Relaxed point defects in GeTe (R3m)

Each is one defect in a periodic cell, named by the atoms that it adds and removes. Nearby atoms may have rearranged, and its site needn't be the most stable one. Unless it was free, the lattice is the bulk crystal's, which may come from another functional.

One Te vacancy (Ge32Te31), relaxed in r2SCAN+rVV10:
63
Lattice="-8.3438 -4.8173 7.2068 0 9.6346 7.2068 -8.3438 4.8173 -7.2068" pbc="T T T"
Ge -8.343 4.807 -4.649
Te -10.422 3.607 -2.51
Te -6.265 3.607 -2.51
Te -8.343 7.207 -2.51
Ge -12.503 2.406 -1.008
Ge -4.183 2.406 -1.008
Ge -8.343 9.611 -1.008
Ge -8.343 3.129 -0.778
Ge -9.797 5.647 -0.778
Ge -6.889 5.647 -0.778
Te -14.599 1.196 1.115
Te -10.435 1.204 1.149
Te -6.251 1.204 1.149
Te -2.087 1.196 1.115
Te -12.509 4.797 1.149
Te -4.177 4.797 1.149
Te -10.418 8.42 1.149
Te -6.269 8.42 1.149
Te -8.343 12.031 1.115
Ge -12.494 -0.005 2.55
Ge -4.193 -0.005 2.55
Ge -14.586 3.619 2.55
Ge -2.1 3.619 2.55
Ge -10.436 10.808 2.55
Ge -6.251 10.808 2.55
Ge -8.343 -0.003 2.589
Ge -12.509 7.213 2.589
Ge -4.177 7.213 2.589
Ge -10.62 3.493 2.794
Ge -6.067 3.493 2.794
Ge -8.343 7.436 2.794
Te -12.421 2.453 4.612
Te -4.266 2.453 4.612
Te -8.343 9.516 4.612
Te -10.44 -1.216 4.73
Te -6.246 -1.216 4.73
Te -14.608 6.003 4.73
Te -2.078 6.003 4.73
Te -12.511 9.635 4.73
Te -4.175 9.635 4.73
Te -8.343 2.391 4.761
Te -10.436 6.016 4.761
Te -6.251 6.016 4.761
Ge -8.343 -2.422 6.171
Ge -10.416 1.192 6.173
Ge -6.271 1.192 6.173
Ge -12.51 4.82 6.173
Ge -8.343 4.807 6.215
Ge -4.176 4.82 6.173
Ge -14.604 8.422 6.171
Ge -10.437 8.41 6.173
Ge -6.249 8.41 6.173
Ge -2.082 8.422 6.171
Te -8.343 0.007 8.302
Te -10.438 3.598 8.337
Te -6.248 3.598 8.337
Te -12.5 7.208 8.302
Te -8.343 7.227 8.337
Te -4.186 7.208 8.302
Ge -8.343 2.397 9.775
Ge -10.43 6.013 9.775
Ge -6.256 6.013 9.775
Te -8.343 4.807 11.927
